Relaxed structures: amorphous Ti36Ta26Y20Zr18 oxide

A learned potential made each cell by melting and quenching, and DFT then relaxed it at 0 K.

A cell of the glass, with its volume free (O69Ta9Ti12Y7Zr6), relaxed in r2SCAN+rVV10:
103
Lattice="11.0205 0 0 0 11.0205 0 0 0 11.0205" pbc="T T T"
Ti 2.116 7.873 0.104
O 0.033 0.467 0.298
Ta 5.036 6.61 0.442
Ti 10.381 9.779 0.364
Ta 2.142 0.481 0.494
O 8.39 2.733 0.771
O 1.566 6.184 0.843
Ti 2.193 4.429 0.918
O 1.666 2.424 0.97
O 0.176 8.214 0.992
O 3.861 0.424 1.08
Ta 10.599 6.294 1.108
O 6.053 2.089 1.164
O 8.807 9.814 1.246
O 0.084 4.339 1.318
O 4.032 5.123 1.343
O 3.347 7.906 1.619
O 5.927 7.287 1.992
O 9.135 5.884 2.213
O 1.529 0.342 2.445
Ti 7.147 3.009 2.356
O 6.499 4.706 2.368
O 2.679 3.833 2.826
Y 5.083 0.665 2.949
Ti 1.695 2.274 2.958
Ta 8.106 10.131 3.006
O 7.434 1.033 3.116
O 6.188 9.669 3.113
Ti 4.671 4.478 3.178
Zr 4.439 8.188 3.239
O 0.454 6.269 3.257
O 5.397 2.856 3.447
O 8.709 3.24 3.417
Y 7.463 6.59 3.469
O 9.879 10.978 3.518
Zr 10.32 4.662 3.646
O 0.115 2.658 3.651
O 8.708 8.516 3.757
O 3.603 9.986 3.751
O 5.195 6.058 4.1
O 0.975 8.801 4.069
Ti 1.819 10.376 4.052
O 2.846 1.551 4.261
Zr 9.245 1.629 4.496
O 8.838 5.418 4.796
O 3.305 7.385 4.77
Zr 1.287 6.926 5.049
O 8.134 10.724 5.135
O 3.888 4.156 5.205
O 5.141 1.034 5.288
O 0.425 4.922 5.426
Y 10.097 9.438 5.429
O 7.137 7.116 5.639
O 0.916 10.863 5.572
Ta 3.579 2.403 5.88
O 7.815 2.024 6.013
O 10.417 2.249 6.139
Ta 6.655 0.346 6.177
Zr 4.404 6.065 6.168
Ti 7.953 5.444 6.443
O 10.993 7.643 6.352
O 6.151 9.591 6.449
O 6.29 4.781 6.606
O 1.9 2.95 6.7
Ti 0.111 3.944 6.939
O 2.437 6.461 6.871
O 3.109 0.772 7.102
O 9.265 4.223 7.172
Ti 6.877 8.014 7.22
O 8.863 8.925 7.262
Y 0.922 1.011 7.437
O 4.823 2.507 7.407
O 9.861 0.178 7.505
O 5.279 7.258 7.554
Zr 8.887 2.137 7.825
O 8.09 6.518 7.921
O 7.222 0.524 8.02
O 3.909 4.99 8.063
O 0.559 5.231 8.228
Y 10.19 7.223 8.463
Ti 8.725 10.201 8.587
Ta 4.033 1.241 8.746
O 10.789 2.603 8.669
Y 5.843 4.279 8.711
Ta 2.33 5.836 8.759
O 4.609 10.537 8.923
O 7.211 8.986 9.007
O 7.653 3.111 9.167
O 1.319 7.459 9.388
O 2.34 1.221 9.649
O 9.96 9.272 9.689
O 8.879 1.002 9.824
O 5.304 2.238 9.817
Ti 5.899 9.737 9.969
O 2.281 4.34 10.138
O 3.46 6.773 10.206
O 6.133 5.642 10.407
O 9.894 6.232 10.461
Ta 7.153 1.796 10.599
Y 10.446 2.561 10.876
O 5.183 8.463 10.875
O 1.908 9.717 10.922
O 6.74 10.966 10.957

A cell of the glass, with its volume free (O65Ta8Ti12Y6Zr6), relaxed in r2SCAN+rVV10:
97
Lattice="10.4729 0 0 0 10.4729 0 0 0 10.4729" pbc="T T T"
O 9.573 6.847 0.102
O 1.909 10.349 0.1
O 5.735 7.377 0.198
O 6.852 3.01 0.29
Ti 7.28 1.224 0.398
Ta 7.633 7.286 0.4
O 3.81 5.705 0.562
O 4.085 2.99 0.655
O 7.467 5.349 0.744
O 5.134 0.679 0.947
Zr 5.493 4.618 1.109
O 1.316 5.357 1.122
O 0.748 2.531 1.181
O 7.642 10.419 1.641
Ta 2.55 6.78 1.66
O 10.253 10.404 1.701
O 0.918 7.764 2.048
O 3.492 8.556 2.052
Zr 1.742 9.652 2.078
Y 9.88 5.875 2.173
O 7.604 7.617 2.254
Ta 4.258 1.845 2.352
O 2.514 1.084 2.51
Y 5.779 9.246 2.471
O 5.304 5.823 2.785
O 8.254 2.141 2.881
Ti 1.156 2.659 2.894
O 5.567 3.287 2.893
Ta 8.938 0.323 3.12
O 2.946 3.382 3.09
O 7.842 5.084 3.258
O 5.079 0.62 3.503
O 0.236 4.159 3.457
O 2.845 6.248 3.452
O 0.097 1.389 3.901
Ti 7.352 3.399 3.876
O 7.483 10 4.029
Ti 6.658 6.428 4.067
Zr 4.051 4.734 4.225
O 2.016 9.587 4.175
O 9.912 6.481 4.283
O 5.446 7.981 4.309
O 9.857 9.553 4.537
O 6.012 5.031 5.111
Ti 0.897 0.067 5.203
O 8.726 3.753 5.221
Ti 10.212 4.899 5.182
O 6.849 2.228 5.285
Y 3.403 8.102 5.269
O 4.15 2.994 5.509
O 7.681 7.258 5.547
Y 6.263 0.101 5.694
O 1.412 7.085 5.754
O 4.029 10.323 5.809
Zr 10.015 7.887 5.854
O 1.314 4.414 6.042
O 3.611 5.729 5.969
O 1.626 1.634 6.11
Ta 3.562 1.522 6.6
Ti 8.126 2.621 6.641
O 0.903 9.45 6.644
O 9.637 5.896 6.815
O 8.225 0.762 6.98
O 9.852 2.777 7.227
Ti 2.043 6.062 7.187
Y 4.946 4.434 7.33
Ti 7.163 7.505 7.28
Ti 1.11 3.04 7.438
O 6.701 9.239 7.444
O 5.203 1.492 7.61
O 3.126 7.822 7.579
O 8.984 8.412 7.576
O 5.513 6.805 7.705
O 7.135 3.659 7.757
O 3.06 3.066 7.907
O 2.889 0.38 8.183
O 0.809 7.261 8.34
O 0.98 4.803 8.435
Ta 8.45 10.079 8.543
O 3.324 5.522 8.562
Zr 1.852 9.106 8.713
Ta 9.864 6.014 8.79
O 7.85 6.325 8.779
O 10.405 10.063 9
O 1.041 2.22 9.209
O 6.695 0.498 9.332
Ta 4.303 7.062 9.312
O 4.493 9.064 9.299
Zr 4.592 0.477 9.365
Ti 7.469 4.307 9.505
O 5.622 4.914 9.48
O 9.293 4.341 9.575
O 7.938 8.895 9.942
O 8.91 1.19 9.972
Y 2.309 3.972 10.163
O 2.595 7.668 10.176
Ti 0.348 1.014 10.34

A cell of the glass, with its volume free (O69Ta9Ti12Y7Zr6), relaxed in r2SCAN+rVV10:
103
Lattice="10.793 0 0 0 10.793 0 0 0 10.793" pbc="T T T"
O 8.101 7.788 0.101
O 0.594 10.379 0.086
O 5.707 2.926 0.183
O 6.362 0.572 0.536
Zr 4.711 7.012 0.637
O 9.632 5.611 0.764
O 6.578 5.562 0.906
O 8.648 10.157 0.893
Ti 0.662 1.145 1.004
O 0.343 7.932 1.017
O 1.692 5.591 1.083
Ta 4.615 1.253 1.22
O 7.923 2.789 1.309
Y 2.185 9.234 1.29
O 6.002 8.525 1.361
O 10.569 2.629 1.684
O 3.452 2.861 1.652
Ti 0.315 6.292 1.847
Ti 6.417 3.902 1.896
O 2.107 0.694 1.96
O 4.338 10.408 2.061
O 3.772 7.69 2.247
Ta 8.903 10.353 2.706
O 10.687 0.244 2.814
Ti 9.321 3.32 2.796
O 5.633 1.995 2.852
O 10.16 4.932 2.946
O 5.021 4.575 3.031
O 7.594 4.233 3.253
O 9.356 8.594 3.269
Zr 5.266 8.897 3.264
O 8.33 1.355 3.447
O 1.863 9.353 3.415
Ta 3.486 3.386 3.591
O 2.039 4.379 3.604
O 1.069 6.947 3.579
O 7.177 9.958 3.604
O 6.531 7.283 3.727
Ti 1.565 0.31 3.921
Ti 6.654 1.143 4.271
O 2.669 1.742 4.268
Ti 8.139 7.851 4.438
O 10.125 3.086 4.624
O 5.136 10.729 4.686
Ta 2.136 7.981 4.813
Y 6.327 5.144 4.859
Y 0.309 5.258 4.871
O 4.065 8.328 4.859
O 8.822 6.283 4.956
O 6.518 2.706 5.265
O 0.27 0.568 5.396
O 4.118 4.04 5.446
O 2.423 10.071 5.649
O 2.402 6.195 5.724
Ti 0.167 2.334 6.016
O 0.697 8.291 6
O 8.51 8.791 6.037
O 7.609 0.721 6.187
Ti 4.312 10.085 6.164
O 6.54 6.991 6.25
O 1.424 3.703 6.353
Ti 7.555 2.668 6.837
O 7.448 4.466 6.808
Ta 3.088 4.797 6.881
O 10.53 5.663 6.998
O 5.922 9.459 7.037
Zr 0.73 10.019 7.057
O 4.157 0.789 7.167
O 9.499 2.586 7.222
Y 8.473 6.498 7.198
Ta 7.897 10.053 7.385
O 4.687 5.705 7.492
O 3.837 8.229 7.451
O 0.977 1.446 7.734
Ta 5.676 7.572 7.821
O 9.744 10.145 8.035
O 6.668 2.358 8.431
O 3.369 3.41 8.404
O 2.294 6.101 8.394
O 2.227 10.028 8.445
O 7.548 8.428 8.453
Zr 2.909 1.263 8.606
Ti 0.397 6.05 8.561
O 0.699 8.046 8.668
Ti 2.553 8.064 8.773
O 6.797 6.179 8.894
Zr 10.572 2.605 9.048
Y 5.651 4.317 9.049
O 7.458 0.108 9.18
O 9.5 6.587 9.172
O 0.485 4.415 9.446
O 5.332 8.186 9.726
O 7.961 3.996 9.815
O 9.341 1.64 10.19
O 1.421 2.082 10.24
Y 10 8.821 10.194
O 3.822 0.869 10.329
Ta 7.442 1.949 10.314
O 4.25 5.319 10.451
Ta 8.159 5.859 10.535
O 2.99 7.96 10.486
Zr 6.843 9.333 10.528
Y 2.491 4.097 10.668

A cell of the glass, with its volume free (O69Ta9Ti12Y7Zr6), relaxed in r2SCAN+rVV10:
103
Lattice="10.8602 0 0 0 10.8602 0 0 0 10.8602" pbc="T T T"
O 8.832 9.431 0.026
O 0.986 3.196 0.052
O 1.685 6.217 0.168
O 9.303 4.608 0.337
O 7.419 6.784 0.342
O 7.334 0.715 0.359
Ti 9.184 0.315 1.104
Ti 4.017 1.589 1.065
O 6.958 4.053 1.532
Y 0.504 4.745 1.544
O 9.741 6.922 1.453
O 2.078 8.777 1.49
Zr 6.012 10.318 1.522
O 0.061 10.692 1.524
Ta 8.206 5.526 1.562
O 5.487 8.279 1.601
Ti 1.828 10.671 1.585
O 8.954 2.044 1.785
O 2.398 1.813 1.954
O 5.559 1.611 2.074
O 3.878 10.607 2.317
O 7.973 10.166 2.375
Ti 6.265 3.069 2.971
O 9.45 4.709 2.96
O 0.973 6.43 2.956
O 0.112 2.779 3.074
O 3.671 6.598 3.051
Ti 2.161 7.741 3.069
O 7.514 6.64 3.257
O 4.865 3.92 3.428
O 2.223 4.133 3.41
O 1.711 0.144 3.569
Ta 9.149 2.814 3.724
Y 9.95 7.397 3.653
Y 5.522 7.76 3.686
Ta 1.814 2.342 3.786
O 5.903 10.015 3.841
O 7.423 1.71 3.867
O 9.659 0.803 4.14
O 7.463 4.039 4.298
O 0.915 8.563 4.29
Ta 3.658 10.573 4.301
Ta 7.944 10.687 4.291
O 3.493 8.674 4.376
O 3.598 1.698 4.499
Zr 3.643 5.152 4.476
O 9.215 9.275 4.78
Ti 7.488 5.715 5.032
O 5.455 6.061 5.137
Zr 0.244 10.463 5.224
O 9.157 6.386 5.395
O 1.041 1.935 5.476
O 9.331 2.957 5.656
O 2.531 6.425 5.781
O 2.255 10.331 5.853
O 4.641 0.027 5.976
O 3.249 3.771 6.082
O 6.851 8.082 6.087
O 7.303 10.777 6.056
O 5.633 2.554 6.325
Ti 4.033 2.022 6.424
Zr 2.283 8.388 6.574
Ti 5.912 9.681 6.6
O 0.237 8.864 6.85
O 10.297 0.579 6.851
O 7.17 5.482 6.877
O 4.421 8.285 6.939
O 0.635 4.248 7.04
Ta 10.659 2.542 7.121
Y 9.01 7.876 7.099
Ti 5.631 6.721 7.199
Y 7.397 3.236 7.29
Zr 2.34 5.118 7.418
O 4.507 5.467 7.934
O 3.687 1.403 8.181
O 2.002 6.984 8.334
O 8.761 9.716 8.288
O 5.857 10.204 8.329
O 9.343 3.093 8.354
O 0.959 1.758 8.523
O 2.249 9.56 8.518
O 7.336 1.455 8.689
Y 0.093 10.447 8.725
O 6.275 7.362 8.77
O 2.835 3.966 8.993
O 9.3 7.037 9.066
Zr 3.907 10.52 9.139
O 6.4 3.85 9.311
Ta 7.599 10.632 9.451
Ti 4.722 4.391 9.615
Ti 2.078 2.46 9.841
O 9.506 0.806 10.139
Ta 2.046 7.728 10.111
O 3.896 8.392 10.168
O 0.37 8.612 10.175
Y 8.243 2.782 10.429
O 6.444 9.347 10.506
Ta 5.702 7.539 10.622
Ti 9.507 7.8 10.623
O 2.369 0.555 10.678
O 4.805 5.816 10.712
O 4.817 0.311 10.835
O 4.023 2.977 10.81

A cell of the glass, with its volume free (O65Ta8Ti12Y6Zr6), relaxed in r2SCAN+rVV10:
97
Lattice="10.5529 0 0 0 10.5529 0 0 0 10.5529" pbc="T T T"
O 9.878 2.854 0.048
O 10.057 8.356 0.006
O 7.529 1.418 0.133
Ti 8.959 4.392 0.074
O 4.279 9.724 0.126
O 1.652 0.003 0.202
O 4.576 7.223 0.167
Ti 6.163 0.093 0.289
Y 0.983 6.311 0.323
Zr 5.832 5.654 0.832
Ti 3.266 0.736 0.904
Ti 0.012 9.903 0.899
O 7.387 4.332 0.993
O 2.581 5.057 1.236
O 7.687 7.182 1.152
O 5.233 1.272 1.379
O 2.718 2.44 1.495
O 10.055 5.019 1.493
O 6.382 9.402 1.728
O 4.79 4.041 1.765
O 9.304 0.176 1.89
Zr 4.443 8.596 1.906
Y 6.806 2.663 2.327
O 5.506 6.777 2.547
O 0.685 9.255 2.483
O 3.382 10.36 2.482
O 0.752 6.785 2.583
Ta 3.015 3.959 2.762
O 9.059 2.736 2.932
O 3.045 7.744 3.094
Zr 7.247 7.951 3.091
Ti 10.268 5.46 3.242
O 1.08 3.975 3.41
O 8.58 6.141 3.468
Ti 9.951 10.307 3.534
O 0.821 1.076 3.841
O 6.605 4.217 3.91
Ti 1.453 7.954 3.893
O 5.339 8.943 3.917
O 8.806 8.92 3.964
O 6.634 1.298 4.14
Ti 10.343 2.685 4.076
O 3.515 5.191 4.121
O 3.832 2.691 4.154
Y 4.573 0.457 4.27
Y 4.638 6.996 4.771
Ti 7.597 5.248 4.864
O 6.862 7.002 4.937
O 0.636 9.386 4.916
O 9.271 1.004 5.07
O 9.432 4.22 5.069
O 0.341 6.696 5.095
Ti 3.945 3.953 5.613
O 2.606 7.594 5.557
O 2.966 0.263 5.791
Ta 7.467 1.17 5.837
O 0.949 2.511 5.812
Ta 1.122 0.593 5.875
Y 9.411 8.324 6.134
O 5.239 5.085 6.154
O 7.618 9.688 6.159
O 7.485 2.963 6.419
O 2.406 4.701 6.366
O 5.587 0.554 6.47
Ta 1.576 6.473 6.72
O 8.019 5.474 6.841
Ti 9.217 4.093 6.995
O 3.799 2.806 7.123
O 10.525 10.144 7.102
O 0.241 5.007 7.364
Zr 1.546 3.24 7.707
O 0.602 7.764 7.715
Zr 3.977 0.881 7.829
O 7.896 0.845 7.907
O 1.765 1.129 7.852
O 10.077 2.595 7.917
O 5.361 8.372 7.922
Ta 6.831 9.595 7.941
O 3.122 6.662 8.006
O 8.266 8.146 8.027
Y 6.294 4.604 8.057
O 3.05 9.598 8.26
Zr 1.042 9.647 8.77
O 8.105 3.669 8.932
O 5.637 0.332 8.972
Ta 3.802 8.001 9.135
Ta 8.904 1.731 9.347
O 1.998 4.217 9.441
O 6.872 6.217 9.5
O 10.008 0.219 9.665
O 3.601 1.898 9.722
O 9.572 5.967 9.731
O 4.855 4.517 9.775
Ta 8.282 7.476 9.908
O 7.319 9.275 9.875
O 2.065 8.047 9.989
Ti 3.406 3.623 10.464

A cell of the glass, with its volume free (O69Ta9Ti12Y7Zr6), relaxed in r2SCAN+rVV10:
103
Lattice="10.7993 0 0 0 10.7993 0 0 0 10.7993" pbc="T T T"
O 3.041 1.115 0.047
O 2.932 5.73 0.06
Zr 7.572 6.665 0.195
O 9.361 7.886 0.276
O 7.856 10.651 0.289
Ta 6.947 1.617 0.355
O 5.747 5.908 0.488
O 5.18 9.75 0.556
Ti 2.673 7.593 0.844
Y 9.918 3.245 0.91
O 2.347 9.496 0.966
O 4.323 3.902 1.12
Ti 10.636 6.297 1.206
O 8.641 5.19 1.291
O 5.654 1.489 1.603
O 7.018 7.885 1.742
O 8.15 2.167 1.759
Y 2.34 3.467 1.795
O 0.54 4.789 1.842
O 4.118 7.561 1.977
O 1.408 7.122 2.201
O 0.625 1.813 2.261
Ta 5.582 9.109 2.359
Y 8.863 9.086 2.409
Y 5.049 5.533 2.596
Y 2.205 0.016 2.741
O 9.68 6.878 2.755
O 7.011 10.232 2.8
O 3.115 2.032 3.278
O 2.932 5.07 3.312
Ti 8.826 5.273 3.28
O 10.781 9.827 3.29
O 9.778 3.597 3.381
O 4.304 10.117 3.394
O 7.061 5.795 3.49
Y 6.701 1.533 3.636
O 5.462 3.745 3.808
O 2.304 8.742 4.007
Ta 10.606 1.93 4.052
Ta 1.93 6.589 4.105
O 5.655 7.991 4.215
O 9.031 1.087 4.436
O 8.328 8.605 4.555
Ti 3.816 2.965 4.672
O 1.257 0.579 4.861
O 7.66 3.197 5.041
O 8.875 5.907 5.034
Ti 7.339 7.099 4.988
O 0.366 7.422 5.106
Ta 0.552 9.318 5.075
Zr 4.033 8.929 5.215
O 6.678 0.067 5.419
O 1.336 5.177 5.364
O 3.275 6.882 5.362
O 5.208 2.103 5.468
Ti 6.114 4.103 5.681
O 10.59 2.756 5.759
O 4.299 4.526 5.83
O 2.549 2.737 6.009
Ti 8.805 2.411 6.234
O 4.164 10.726 6.171
O 6.421 5.825 6.275
O 10.124 9.904 6.315
Zr 8.065 9.824 6.357
O 2.082 9.349 6.458
Y 10.298 5.504 6.568
Zr 2.414 0.786 6.809
O 7.488 7.845 6.759
Zr 2.718 4.975 6.88
Zr 5.711 0.976 7.229
O 8.129 1.109 7.229
O 4.511 8.083 7.234
O 6.37 3.183 7.421
O 8.941 3.896 7.41
O 6.461 9.89 7.76
O 0.924 4.455 7.943
Ti 6 7.233 7.853
O 3.884 1.753 8.061
O 10.082 7.009 8.116
O 2.257 6.561 8.171
Ti 2.75 8.478 8.235
O 1.341 1.365 8.422
O 3.418 10.199 8.643
O 5.165 5.809 8.662
Ta 7.61 3.788 8.8
O 8.881 9.527 8.805
O 3.221 4.081 8.935
O 1.057 9.14 8.872
O 7.754 5.563 9.239
Ta 10.281 8.316 9.326
O 6.254 0.816 9.416
Ti 2.581 2.165 9.381
O 6.684 7.999 9.546
Ti 7.153 9.865 9.521
Ta 1.365 5.222 9.635
O 8.532 2.673 9.994
O 3.423 8.179 9.972
O 6.067 3.361 10.094
Ta 4.644 4.726 10.223
O 10.391 5.118 10.316
O 1.439 3.371 10.517
O 0.911 7.12 10.518
Ti 3.597 10.133 10.482
